Relaxed surfaces of Sc2SnTe4 (C2/m)

Miller indices refer to the conventional cell with roughly a = 16.2 Å, b = 4.2 Å, c = 7.2 Å, beta = 114.5°. A slab's termination, or an adsorbate's site, needn't be the most stable one. Unless it was free, the lattice is the bulk crystal's, which may come from another functional.

A (100) slab (8 Sc, 4 Sn and 16 Te atoms), relaxed in r2SCAN:
28
Lattice="7.2725 0 0 0 8.4488 0 0 0 29.6909" pbc="T T F"
Sn 0.029 0 7.888
Te 2.539 0 9.387
Te 2.547 4.224 9.36
Te 6.212 2.109 9.583
Te 6.212 6.34 9.583
Sc 3.634 2.179 11.027
Sc 3.634 6.27 11.027
Sc 0.342 4.224 11.167
Sc 0.207 0 11.35
Te 5.039 4.224 12.67
Te 4.917 0 12.773
Te 1.379 2.129 12.9
Te 1.379 6.319 12.9
Sn 3.887 2.122 14.845
Sn 3.887 6.327 14.845
Te 6.396 2.129 16.791
Te 6.396 6.319 16.791
Te 2.858 0 16.918
Te 2.735 4.224 17.021
Sc 0.295 0 18.341
Sc 0.16 4.224 18.524
Sc 4.141 2.179 18.663
Sc 4.141 6.27 18.663
Te 1.562 2.109 20.108
Te 1.562 6.34 20.108
Te 5.236 0 20.304
Te 5.228 4.224 20.33
Sn 0.473 0 21.803

A (100) slab (4 Sc, 2 Sn and 8 Te atoms), relaxed in r2SCAN with the first 6 atoms held:
14
Lattice="4.2244 0 0 0 7.2725 0 0 0 27.7557" pbc="T T F"
Te 2.112 1.371 10.975
Sn 2.112 3.887 12.91
Te 2.112 6.403 14.845
Te 0 2.815 15.039
Sc 0 0.238 16.474
Sc 2.112 4.151 16.742
Te 0 2.568 7.549
Te 2.112 6.212 7.842
Sc 2.112 3.65 9.127
Sc 0 0.276 9.268
Te 0 5.005 11.026
Te 2.112 1.613 18.297
Te 0 5.211 18.464
Sn 0 0.398 19.983

A (40-1) slab (16 Sc, 8 Sn and 32 Te atoms), relaxed in r2SCAN:
56
Lattice="8.4488 0 0 2.1122 13.3879 0 0 0 30.9694" pbc="T T F"
Te 4.241 3.339 7.727
Sn 8.448 0.401 7.752
Te 8.441 3.34 7.808
Sc 2.199 5.027 8.781
Sc 6.256 5.054 8.82
Te 8.464 7.018 8.936
Te 4.211 7.162 9.058
Te 2.087 0.322 9.806
Te 6.363 0.314 9.803
Sc 4.231 2.29 10.41
Sc 8.442 2.311 10.658
Te 2.15 4.104 11.442
Sn 2.09 7.327 11.359
Sn 6.337 7.387 11.399
Te 6.299 4.102 11.462
Te 2.108 10.479 11.649
Te 6.337 10.498 11.68
Sc 4.196 12.287 12.421
Sc 8.476 12.288 12.426
Te 4.224 0.918 13.009
Te 8.449 0.984 13.242
Te 4.232 7.588 13.792
Te 8.437 7.605 13.843
Sc 2.113 9.613 14.501
Sc 6.33 9.621 14.527
Te 4.216 11.476 15.228
Te 8.452 11.472 15.231
Sn 2.153 1.271 15.491
Sn 6.296 1.256 15.478
Te 2.109 4.442 15.739
Te 6.345 4.439 15.741
Sc 4.231 6.294 16.442
Sc 8.448 6.301 16.468
Te 2.124 8.309 17.127
Te 6.329 8.326 17.178
Te 8.448 1.543 17.727
Te 4.225 1.609 17.961
Sc 2.085 3.626 18.543
Sc 6.365 3.627 18.549
Te 4.224 5.416 19.289
Te 8.453 5.435 19.321
Te 4.262 11.813 19.508
Te 8.411 11.811 19.527
Sn 4.224 8.527 19.571
Sn 8.471 8.588 19.611
Sc 8.456 0.215 20.311
Sc 4.217 0.237 20.559
Te 2.086 2.213 21.166
Te 6.362 2.205 21.163
Te 6.35 8.752 21.911
Te 2.097 8.897 22.034
Sc 4.305 10.861 22.149
Sc 8.362 10.887 22.188
Sn 8.449 2.126 23.217
Te 2.12 12.574 23.161
Te 6.32 12.576 23.243
